Relaxed point defects in CuLiAg2Si2S6 (Pc)

Each is one defect in a periodic cell, named by the atoms that it adds and removes. Nearby atoms may have rearranged, and its site needn't be the most stable one. Unless it was free, the lattice is the bulk crystal's, which may come from another functional.

P in place of one S atom (Ag16Cu8Li8PS47Si16, charge -1), relaxed in r2SCAN:
96
Lattice="-11.5378 -6.7433 0.0323 11.5378 -6.7433 -0.0323 -0.0557 -6.7433 12.3293" pbc="T T T"
Cu 1.777 -11.152 0.001
Ag -3.898 -7.738 0.039
Ag 3.812 -7.739 0.023
Cu 1.76 -4.418 0.004
Ag 7.561 -7.773 0.176
S 0.16 -14.415 2.035
S -5.805 -11.061 2.132
S 5.615 -11.079 2.085
S 0.171 -7.708 2.054
S 1.696 -11.243 2.281
S 1.717 -4.503 2.287
S -1.759 -11.417 2.399
S -1.721 -4.725 2.362
S -7.707 -8.177 2.494
S 3.844 -8.183 2.487
P 7.645 -8.239 2.521
S -4.087 -8.127 2.52
Si 0.021 -12.36 2.867
Si 5.745 -9.026 2.916
Si 0.06 -5.65 2.866
Si -5.882 -9.071 2.985
Li -1.848 -9.068 3.036
Ag 3.824 -5.765 3.047
Ag -3.969 -12.654 3.123
Ag 3.759 -12.502 3.087
Li 9.824 -9.152 3.061
Cu -9.8 -9.069 3.1
Cu 1.778 -9.082 3.079
Ag -3.973 -5.673 3.088
S 0.138 -12.556 5.137
S 0.154 -5.806 5.132
S 5.615 -9.171 5.207
S -5.877 -9.149 5.211
S -9.841 -8.995 5.385
S 1.679 -9.002 5.363
S -1.759 -8.773 5.458
S 9.812 -8.817 5.474
S 3.832 -5.315 5.539
S 3.804 -12.076 5.568
S 7.418 -12.06 5.551
S -4.083 -12.013 5.6
Si 0.043 -14.608 5.977
Si 5.615 -11.135 6.049
Si 0.032 -7.856 5.959
Ag -3.959 -14.479 6.069
Si -5.896 -11.141 6.077
Li -1.838 -11.141 6.096
Li -1.871 -4.432 6.1
Ag 3.76 -14.489 6.157
Cu 1.727 -11.17 6.161
Ag -3.959 -7.728 6.197
Ag 3.748 -7.734 6.159
Cu 1.748 -4.419 6.15
S 0.143 -14.427 8.238
S 0.139 -7.683 8.219
S -5.904 -11.072 8.301
S 5.644 -11.075 8.278
S 1.671 -11.233 8.448
S -1.767 -11.453 8.519
S 9.768 -11.449 8.488
S -9.874 -11.229 8.464
S -4.129 -14.898 8.61
S 3.799 -14.908 8.637
S 3.801 -8.175 8.646
S -4.125 -8.18 8.664
Si 0.017 -12.371 9.049
Si 0.014 -5.626 9.041
Li -1.867 -9.082 9.148
Si 5.628 -9.076 9.123
Li -1.89 -15.819 9.164
Ag 7.578 -12.499 9.22
Si -5.929 -9.086 9.173
Cu 1.727 -15.814 9.254
Ag -7.81 -12.494 9.254
Ag -3.968 -12.492 9.272
Ag 3.74 -12.49 9.256
Cu 1.721 -9.072 9.256
S 0.129 -19.269 11.297
S 5.646 -15.906 11.344
S 0.1 -12.536 11.311
S -5.88 -15.902 11.38
S 1.67 -15.726 11.531
S 1.66 -8.992 11.534
S -1.789 -8.725 11.537
S -1.774 -15.538 11.597
S -7.75 -12.064 11.726
S -4.13 -12.063 11.744
S 3.795 -12.054 11.732
S 7.404 -12.097 11.691
Si 0.003 -14.602 12.121
Si -0.007 -7.849 12.099
Si 5.627 -11.16 12.207
Li -1.915 -17.903 12.304
Ag -7.795 -14.48 12.344
Si -5.937 -11.155 12.257
Li -1.93 -11.061 12.288

P in place of one S atom (Ag16Cu8Li8PS47Si16, charge +1), loosely relaxed in r2SCAN:
96
Lattice="-11.5378 -6.7433 0.0323 11.5378 -6.7433 -0.0323 -0.0557 -6.7433 12.3293" pbc="T T T"
Ag 3.784 -7.767 0.035
Li -1.862 -4.414 0.022
Ag -7.765 -7.722 0.065
Ag -3.906 -7.734 0.086
S 0.153 -14.428 2.04
S 5.656 -11.103 2.04
S 0.188 -7.685 2.059
S -5.782 -11.041 2.162
S -1.767 -11.48 2.341
S 1.684 -11.226 2.258
S 1.687 -4.485 2.27
S 7.464 -8.212 2.382
S -7.726 -8.164 2.54
S 3.845 -8.148 2.541
S -1.757 -4.704 2.462
S -4.09 -8.1 2.579
Si 0.03 -12.371 2.854
Li -1.809 -9.096 2.855
Si 5.658 -9.12 2.895
Si 0.051 -5.637 2.887
Li 9.704 -9.051 3.03
Si -5.897 -9.046 3.012
Ag 3.796 -5.682 3.017
Ag -3.917 -12.591 3.146
Ag 3.755 -12.462 3.054
Cu -9.826 -9.072 3.1
Cu 1.766 -9.086 3.101
Ag -3.958 -5.757 3.239
S 0.15 -12.523 5.12
P 5.984 -9.329 5.148
S 0.197 -5.817 5.14
S -5.882 -9.093 5.246
S -1.538 -8.86 5.272
S 7.245 -11.184 5.372
S -9.959 -9.027 5.374
S 1.858 -8.973 5.388
S -1.855 -15.38 5.487
S 3.841 -5.295 5.521
S 3.693 -12.213 5.578
S -4.074 -11.946 5.582
Si -0.021 -14.559 5.974
Li 9.876 -10.986 6.047
Si 0.164 -7.863 5.954
Li -1.761 -11.163 6.089
Si -5.909 -11.099 6.087
Ag 4.056 -7.719 6.12
Ag 3.644 -14.642 6.198
Ag -4.22 -14.335 6.2
Cu 1.699 -11.142 6.177
Si 5.28 -11.11 6.247
Cu 1.751 -4.427 6.174
Ag -3.661 -8.423 6.311
S 0.125 -14.426 8.234
S 0.128 -7.716 8.204
S -5.895 -11.071 8.305
S 9.782 -11.451 8.422
S 5.559 -11.159 8.391
S -1.793 -11.457 8.501
S -9.861 -11.251 8.477
S 1.643 -11.234 8.458
S 3.82 -8.216 8.594
S -4.109 -14.99 8.669
S 3.767 -14.924 8.664
S -4.149 -8.118 8.678
Si 0.015 -5.65 9.014
Si -0.014 -12.373 9.054
Li -1.846 -15.85 9.217
Ag -7.799 -12.546 9.238
Ag -3.96 -12.549 9.234
Ag 7.636 -12.451 9.233
Si -5.95 -9.079 9.169
Li -1.896 -9.111 9.2
Cu 1.722 -9.065 9.246
Si 5.619 -9.103 9.18
Cu 1.688 -15.833 9.261
Ag 3.613 -12.547 9.358
S 0.095 -19.295 11.273
S 5.636 -15.915 11.344
S 0.087 -12.54 11.314
S -5.911 -15.891 11.419
S 1.657 -15.74 11.535
S 1.674 -8.986 11.524
S -1.785 -15.54 11.645
S -1.764 -8.824 11.602
S -7.764 -12.074 11.705
S -4.126 -12.089 11.709
S 7.398 -12.054 11.707
S 3.783 -12.068 11.805
Si 0.002 -14.599 12.131
Si 0.003 -7.863 12.108
Ag 7.602 -14.477 12.238
Si -5.936 -11.191 12.198
Si 5.603 -11.147 12.24
Li -1.883 -17.912 12.263
Cu 1.694 -17.918 12.305
Cu 1.673 -11.147 12.319

P in place of one S atom (Ag16Cu8Li8PS47Si16, charge +3), relaxed in r2SCAN:
96
Lattice="-11.5378 -6.7433 0.0323 11.5378 -6.7433 -0.0323 -0.0557 -6.7433 12.3293" pbc="T T T"
Cu 1.777 -11.189 0.008
Cu 1.741 -4.402 -0.003
S 0.247 -14.387 2.042
S 5.62 -11.186 2.095
S -5.813 -11.029 2.14
S 0.103 -7.685 2.054
S 4.736 -7.68 2.233
P 6.922 -7.666 2.168
S -1.685 -11.412 2.335
S 1.731 -11.214 2.284
S 1.621 -4.477 2.265
S -1.786 -4.715 2.378
S -7.721 -8.166 2.493
S -4.111 -8.105 2.492
Si 0.071 -12.363 2.895
Si -0.01 -5.65 2.901
Li -1.928 -9.058 3.024
Si -5.888 -9.039 3.002
Si 5.848 -9.333 3.054
Cu -9.757 -9.081 3.141
Ag 3.706 -5.495 3.125
Li -1.236 -2.53 3.134
Ag 3.705 -12.537 3.176
Ag -3.783 -12.394 3.212
Cu 1.224 -9.234 3.199
Ag -3.953 -5.724 3.2
S 0.147 -12.542 5.147
S 0.142 -5.82 5.146
S -5.87 -9.154 5.225
S 5.636 -9.241 5.183
S -9.872 -9.009 5.403
S 1.697 -9.011 5.351
S -1.745 -8.815 5.441
S 9.773 -8.783 5.373
S -4.111 -12.082 5.636
S 3.79 -12.09 5.615
S 7.438 -12.111 5.621
S 3.784 -5.32 5.576
Si 0.011 -14.598 5.97
Si 0.02 -7.872 5.971
Si -5.922 -11.15 6.08
Li -1.842 -11.15 6.145
Si 5.629 -11.24 6.121
Li 9.675 -11.144 6.098
Ag 7.566 -7.788 6.092
Ag 3.757 -7.732 6.105
Ag 3.739 -14.519 6.165
Cu 1.727 -11.152 6.218
Ag -3.911 -7.801 6.23
Cu 1.708 -4.412 6.203
S 0.128 -14.45 8.225
S 0.13 -7.705 8.22
S -5.905 -11.09 8.294
S 5.648 -11.119 8.32
S -1.77 -11.459 8.55
S 9.779 -11.454 8.506
S -9.842 -11.263 8.5
S 1.685 -11.269 8.476
S -4.128 -14.931 8.609
S 3.784 -14.936 8.64
S 3.797 -8.214 8.573
S -4.118 -8.195 8.706
Si 0.016 -5.65 9.041
Si 0.002 -12.397 9.053
Si 5.619 -9.096 9.107
Li -1.884 -15.832 9.174
Ag -3.968 -12.529 9.244
Si -5.933 -9.101 9.157
Li -1.863 -9.115 9.226
Cu 1.726 -9.096 9.241
Cu 1.704 -15.855 9.275
Ag -7.784 -12.565 9.267
Ag 3.737 -12.546 9.3
Ag 7.62 -12.526 9.269
S 0.115 -19.298 11.303
S 0.118 -12.568 11.312
S -5.898 -15.867 11.364
S 5.596 -15.925 11.353
S 1.656 -9.004 11.51
S 1.651 -15.767 11.564
S -1.784 -15.553 11.587
S -7.761 -12.088 11.741
S -4.122 -12.075 11.723
S 7.401 -12.028 11.721
S -1.762 -8.836 11.674
S 3.774 -12.013 11.752
Si -0.025 -14.614 12.119
Si 0.011 -7.849 12.123
Li -1.858 -17.896 12.239
Ag 7.608 -14.485 12.15
Ag 3.631 -14.445 12.202
Si -5.93 -11.197 12.188
Si 5.605 -11.097 12.214
Ag -7.823 -14.503 12.344
Ag -3.942 -14.492 12.339
Li -1.872 -11.213 12.276

P in place of one S atom (Ag16Cu8Li8PS47Si16, atomic moments summing to 0.7 μB), relaxed in r2SCAN:
96
Lattice="-11.5378 -6.7433 0.0323 11.5378 -6.7433 -0.0323 -0.0557 -6.7433 12.3293" pbc="T T T"
Cu 1.763 -11.162 0.01
Ag -3.903 -7.743 0.021
Cu 1.762 -4.411 0.008
S 0.157 -14.432 2.053
S -5.856 -11.078 2.145
S 5.678 -11.084 2.08
S 0.16 -7.687 2.055
S 1.707 -11.245 2.286
S 1.705 -4.497 2.284
S -1.74 -11.449 2.364
S 3.826 -8.184 2.441
S 7.45 -8.175 2.429
S -1.743 -4.705 2.373
S -7.711 -8.175 2.498
S -4.09 -8.163 2.499
Si 0.043 -12.376 2.874
Si 0.043 -5.629 2.875
Si -5.891 -9.079 2.991
Li -1.844 -9.085 3.011
Si 5.651 -9.095 2.985
Li 9.672 -9.079 2.999
Ag -3.926 -12.522 3.13
Ag 3.791 -12.5 3.096
Cu -9.787 -9.079 3.116
Cu 1.773 -9.078 3.082
Ag 3.772 -5.781 3.08
Ag -3.947 -5.741 3.137
S 0.144 -12.535 5.14
S 0.148 -5.792 5.139
S -5.868 -9.146 5.217
P 5.672 -9.088 5.223
S -9.862 -8.985 5.391
S 1.724 -8.976 5.363
S -1.724 -8.785 5.433
S 9.765 -8.764 5.427
S 3.811 -12.057 5.569
S 7.433 -12.074 5.577
S -4.085 -12.037 5.597
S 3.814 -5.293 5.554
Si 0.02 -14.588 5.964
Si 0.049 -7.845 5.957
Ag 3.757 -14.476 6.148
Si -5.9 -11.139 6.078
Li -1.84 -11.135 6.113
Si 5.632 -11.125 6.07
Li 9.66 -11.139 6.073
Ag 7.502 -7.757 6.103
Ag 3.863 -7.748 6.1
Cu -9.81 -11.141 6.211
Cu 1.74 -11.149 6.159
Ag -3.92 -7.752 6.192
S 0.139 -14.428 8.224
S 0.143 -7.684 8.216
S -5.883 -11.072 8.298
S 5.655 -11.095 8.307
S 1.673 -11.234 8.445
S -1.763 -11.445 8.528
S 9.782 -11.441 8.495
S -9.855 -11.235 8.484
S 3.806 -14.92 8.628
S 3.812 -8.178 8.621
S -4.112 -14.917 8.657
S -4.111 -8.172 8.669
Si 0.018 -12.372 9.044
Si 0.023 -5.629 9.042
Si 5.626 -9.094 9.13
Li -1.867 -15.824 9.186
Ag 3.734 -12.503 9.242
Ag 7.602 -12.495 9.247
Si -5.915 -9.082 9.163
Li -1.864 -9.087 9.191
Cu 1.733 -9.069 9.246
Cu 1.73 -15.816 9.261
Ag -7.777 -12.508 9.26
Ag -3.955 -12.5 9.26
S 0.119 -19.289 11.304
S 5.635 -15.913 11.346
S 0.12 -12.543 11.306
S -5.897 -15.905 11.385
S 1.663 -15.742 11.534
S 1.663 -8.996 11.524
S -1.773 -15.534 11.607
S -1.772 -8.796 11.608
S -7.756 -12.064 11.736
S -4.126 -12.071 11.734
S 3.787 -12.054 11.723
S 7.41 -12.065 11.725
Si 0.005 -14.6 12.124
Si 0.005 -7.859 12.121
Si -5.933 -11.17 12.238
Si 5.607 -11.155 12.219
Li -1.884 -17.893 12.274
Ag -7.805 -14.48 12.345
Ag 3.737 -14.474 12.305
Ag 7.569 -14.491 12.294
Li -1.892 -11.153 12.281

P in place of one S atom (Ag16Cu8Li8PS47Si16, charge +2, atomic moments summing to 0.7 μB), relaxed in r2SCAN:
96
Lattice="-11.5378 -6.7433 0.0323 11.5378 -6.7433 -0.0323 -0.0557 -6.7433 12.3293" pbc="T T T"
Cu 1.768 -11.194 -0.004
Ag -3.889 -7.758 0.028
S 0.245 -14.391 2.032
S 0.093 -7.683 2.046
S 5.615 -11.2 2.11
S -5.801 -11.029 2.146
P 6.905 -7.685 2.191
S -1.687 -11.419 2.327
S 1.73 -11.218 2.282
S 4.71 -7.708 2.253
S 1.625 -4.484 2.253
S -1.779 -4.703 2.368
S -7.712 -8.176 2.489
S -4.102 -8.107 2.51
Si 0.073 -12.367 2.888
Si -0.005 -5.647 2.895
Li -1.921 -9.066 3.029
Si -5.884 -9.042 3.011
Si 5.826 -9.347 3.079
Cu -9.76 -9.082 3.125
Ag 3.713 -5.481 3.125
Li -1.227 -2.524 3.138
Ag 3.7 -12.555 3.187
Ag -3.786 -12.4 3.211
Cu 1.215 -9.232 3.189
Ag -3.937 -5.718 3.197
S 0.141 -12.542 5.14
S 0.134 -5.813 5.141
S -5.871 -9.154 5.234
S 5.637 -9.242 5.207
S 1.688 -9.011 5.348
S -9.882 -9.014 5.394
S -1.746 -8.814 5.444
S 9.766 -8.779 5.37
S -4.107 -12.075 5.639
S 3.796 -12.1 5.63
S 7.441 -12.108 5.625
S 3.794 -5.322 5.582
Si 0.012 -14.6 5.966
Si 0.022 -7.866 5.966
Ag -3.974 -14.516 6.146
Li -1.839 -11.151 6.14
Si 5.628 -11.246 6.133
Si -5.92 -11.149 6.093
Li 9.676 -11.138 6.097
Ag 3.749 -7.737 6.118
Ag 3.727 -14.538 6.173
Cu 1.715 -11.166 6.194
Ag -3.913 -7.796 6.235
Cu 1.7 -4.422 6.186
S 0.125 -14.45 8.217
S 0.129 -7.7 8.214
S -5.898 -11.089 8.308
S 5.648 -11.118 8.332
S -1.777 -11.464 8.54
S 9.777 -11.451 8.497
S -9.851 -11.251 8.49
S 1.67 -11.258 8.463
S -4.119 -14.933 8.626
S 3.801 -8.207 8.589
S 3.794 -14.923 8.659
S -4.108 -8.192 8.712
Si 0.004 -12.392 9.04
Si 0.02 -5.639 9.03
Si 5.621 -9.091 9.115
Li -1.875 -15.835 9.168
Si -5.926 -9.093 9.16
Li -1.854 -9.114 9.198
Cu 1.717 -9.083 9.22
Cu 1.71 -15.836 9.263
Ag -7.798 -12.547 9.262
Ag -3.966 -12.526 9.261
Ag 3.717 -12.517 9.302
Ag 7.62 -12.517 9.26
S 0.111 -19.294 11.294
S 0.116 -12.564 11.301
S -5.892 -15.878 11.371
S 5.615 -15.926 11.36
S 1.656 -9.001 11.497
S 1.643 -15.769 11.555
S -1.786 -15.547 11.579
S -1.756 -8.828 11.646
S -7.753 -12.086 11.745
S -4.117 -12.079 11.741
S 7.41 -12.037 11.721
S 3.779 -12.02 11.771
Si -0.022 -14.611 12.11
Si 0.022 -7.848 12.109
Li -1.862 -17.891 12.229
Ag 3.629 -14.46 12.195
Ag 7.632 -14.495 12.195
Si -5.928 -11.198 12.199
Si 5.61 -11.113 12.216
Ag -7.822 -14.508 12.332
Li -1.863 -11.197 12.263
Cu 1.669 -11.146 12.307
